Relaxed surfaces of Ca2RhO5 (Pna21)

Miller indices refer to the conventional cell with roughly a = 6.9 Å, b = 10.5 Å, c = 5.3 Å. A slab's termination, or an adsorbate's site, needn't be the most stable one. Unless it was free, the lattice is the bulk crystal's, which may come from another functional.

A (110) slab (16 Ca, 40 O and 8 Rh atoms, net moment 23.2 μB), relaxed in r2SCAN with the first 28 atoms held:
64
Lattice="5.2174 0 0 0 12.7223 0 0 0 26.5163" pbc="T T F"
Rh 3.907 2.946 11.017
O 3.697 10.175 11.2
O 1.435 12.354 11.244
O 2.375 3.941 11.386
Ca 3.876 12.455 11.533
Ca 1.267 6.196 11.684
Rh 3.907 8.284 11.714
Ca 1.308 10.095 11.752
O 4.044 6.429 11.884
O 5.023 4.036 11.995
O 3.697 1.776 12.589
Ca 1.308 2.319 12.716
O 2.375 8.263 12.775
O 5.023 8.796 13.086
O 2.414 11.375 13.43
O 4.984 11.907 13.741
Ca 3.917 5.13 13.8
O 1.089 5.673 13.928
O 2.414 3.413 14.521
O 1.435 1.02 14.633
Ca 3.876 1.252 14.833
Ca 3.917 10.076 14.764
Rh 1.298 11.887 14.802
Ca 1.267 7.716 14.983
O 4.984 3.507 15.13
O 4.044 7.817 15.273
O 1.089 9.996 15.317
Rh 1.298 4.502 15.499
O 2.345 7.241 7.558
O 4.872 7.877 8.01
O 1.054 1.67 8.052
Ca 3.957 1.334 8.17
O 2.438 12.126 8.584
O 1.499 9.672 8.74
Rh 1.27 7.843 8.849
Ca 3.885 9.9 8.931
Ca 3.927 6.082 9.146
O 4.022 3.725 9.202
O 4.907 12.221 9.19
Ca 1.282 3.596 9.336
O 1.058 5.86 9.407
Rh 1.278 0.411 9.541
O 2.939 7.878 10.047
O 2.895 1.527 10.069
O 0.296 1.877 10.605
O 0.365 8.235 10.64
O 2.905 5.572 15.911
O 2.974 11.936 15.877
O 0.286 5.921 16.448
O 0.331 12.293 16.469
Rh 3.887 7.037 16.975
O 3.667 1.588 17.109
Ca 3.891 3.853 17.181
O 1.414 3.723 17.314
O 2.298 7.95 17.326
Ca 1.318 1.367 17.371
Ca 1.277 10.271 17.586
Rh 3.878 12.327 17.667
O 4.108 10.499 17.777
O 5.047 8.044 17.933
Ca 1.349 6.115 18.346
O 3.662 5.779 18.464
O 2.263 12.294 18.506
O 4.954 0.207 18.958

A (100) slab (16 Ca, 40 O and 8 Rh atoms, net moment 19.9 μB), relaxed in r2SCAN with the first 26 atoms held:
64
Lattice="5.2174 0 0 0 10.5135 0 0 0 29.1665" pbc="T T F"
O 2.414 0.969 11.87
Ca 3.917 9.657 12.241
Rh 3.907 5.876 12.293
O 4.984 1.234 12.426
O 1.089 9.28 12.652
O 3.697 4.023 12.933
O 2.375 6.49 13.158
Rh 1.298 0.619 13.291
Ca 1.308 4.4 13.344
O 5.023 6.225 13.715
O 2.989 0.025 14.216
O 1.435 2.247 14.196
Ca 3.876 2.327 14.492
Ca 1.267 8.186 14.674
O 4.044 8.266 14.97
O 0.381 10.489 14.951
O 2.414 4.288 15.452
Ca 3.917 6.113 15.823
Rh 3.907 9.894 15.875
O 4.984 4.023 16.008
O 1.089 6.49 16.234
O 3.697 1.233 16.515
O 2.375 9.28 16.74
Ca 1.308 0.856 16.926
Rh 1.298 4.638 16.873
O 5.023 9.545 17.297
O 2.821 0.484 7.747
O 3.883 8.147 7.749
Ca 1.299 8.257 7.735
O 0.272 10.206 7.839
O 2.296 4.521 8.151
Rh 3.789 9.823 8.558
O 4.872 4.017 8.931
Ca 3.9 6.163 8.96
O 0.926 6.522 9.069
Rh 1.246 4.588 9.601
O 2.235 9.081 9.624
Ca 1.331 0.682 9.722
O 4.424 10.477 10.141
O 1.638 2.884 10.307
O 2.837 5.295 10.7
Ca 3.911 2.969 10.938
Ca 1.383 7.438 11.152
O 4.167 7.485 11.323
O 0.29 5.072 11.355
O 1.559 3.028 17.843
O 2.899 5.441 17.812
Ca 3.991 3.076 18.015
Ca 1.302 7.545 18.229
O 0.228 5.218 18.466
O 4.247 7.63 18.86
O 1.815 0.036 19.026
Ca 3.94 9.832 19.444
O 4.844 1.433 19.543
Rh 3.855 5.925 19.566
O 3.535 3.992 20.097
Ca 1.292 4.351 20.207
O 2.264 6.496 20.236
Rh 1.181 0.69 20.608
O 4.905 5.992 21.016
O 2.88 0.307 21.328
Ca 3.908 2.257 21.431
O 1.274 2.366 21.418
O 0.213 10.029 21.42
